Relaxed structures: HfMnC

Biaxial strain was applied to HfMnC in the (0001) plane. Positive strain is tensile. Indices refer to the conventional cell of the ordered crystal (P-62m). The atoms and the rest of the lattice relaxed, so that the only stress is the imposed one.

HfMnC (P-62m), relaxed in PBEsol (VASP):
{"group": "P-62m", "cell": {"a": 6.074, "c": 3.062}, "sites": [["C", "1a", 0, 0, 0], ["C", "2d", "1/3", "2/3", 0.5], ["Hf", "3f", 0, 0.4084, 0], ["Mn", "3g", 0, 0.7616, 0.5]]}

HfMnC (P-62m), -0.8% biaxial strain in the (0001) plane, relaxed in r2SCAN (VASP):
{"group": "P-62m", "cell": {"a": 6.059, "c": 3.094}, "sites": [["C", "1a", 0, 0, 0], ["C", "2d", "1/3", "2/3", 0.5], ["Hf", "3f", 0, 0.4054, 0], ["Mn", "3g", 0, 0.7598, 0.5]]}

HfMnC (P-62m), -0.8% biaxial strain in the (0001) plane, relaxed in PBEsol (VASP):
{"group": "P-62m", "cell": {"a": 6.025, "c": 3.077}, "sites": [["C", "1a", 0, 0, 0], ["C", "2d", "1/3", "2/3", 0.5], ["Hf", "3f", 0, 0.4082, 0], ["Mn", "3g", 0, 0.761, 0.5]]}

HfMnC (P-62m), -1.6% biaxial strain in the (0001) plane, relaxed in r2SCAN (VASP):
{"group": "P-62m", "cell": {"a": 6.01, "c": 3.108}, "sites": [["C", "1a", 0, 0, 0], ["C", "2d", "1/3", "2/3", 0.5], ["Hf", "3f", 0, 0.4054, 0], ["Mn", "3g", 0, 0.7593, 0.5]]}

HfMnC (P-62m), -1.6% biaxial strain in the (0001) plane, relaxed in PBEsol (VASP):
{"group": "P-62m", "cell": {"a": 5.977, "c": 3.096}, "sites": [["C", "1a", 0, 0, 0], ["C", "2d", "1/3", "2/3", 0.5], ["Hf", "3f", 0, 0.4082, 0], ["Mn", "3g", 0, 0.7606, 0.5]]}

HfMnC (P-62m), -2.4% biaxial strain in the (0001) plane, relaxed in r2SCAN (VASP):
{"group": "P-62m", "cell": {"a": 5.961, "c": 3.123}, "sites": [["C", "1a", 0, 0, 0], ["C", "2d", "1/3", "2/3", 0.5], ["Hf", "3f", 0, 0.4055, 0], ["Mn", "3g", 0, 0.7589, 0.5]]}

HfMnC (P-62m), -2.4% biaxial strain in the (0001) plane, relaxed in PBEsol (VASP):
{"group": "P-62m", "cell": {"a": 5.928, "c": 3.118}, "sites": [["C", "1a", 0, 0, 0], ["C", "2d", "1/3", "2/3", 0.5], ["Hf", "3f", 0, 0.4082, 0], ["Mn", "3g", 0, 0.7604, 0.5]]}

HfMnC (P-62m), -2.4% biaxial strain in the (0001) plane, other dimensions held, relaxed in r2SCAN (VASP):
{"group": "P-62m", "cell": {"a": 5.961, "c": 3.081}, "sites": [["C", "1a", 0, 0, 0], ["C", "2d", "1/3", "2/3", 0.5], ["Hf", "3f", 0, 0.4057, 0], ["Mn", "3g", 0, 0.759, 0.5]]}

HfMnC (P-62m), -2.4% biaxial strain in the (0001) plane, other dimensions held, relaxed in PBEsol (VASP):
{"group": "P-62m", "cell": {"a": 5.928, "c": 3.062}, "sites": [["C", "1a", 0, 0, 0], ["C", "2d", "1/3", "2/3", 0.5], ["Hf", "3f", 0, 0.4083, 0], ["Mn", "3g", 0, 0.7599, 0.5]]}
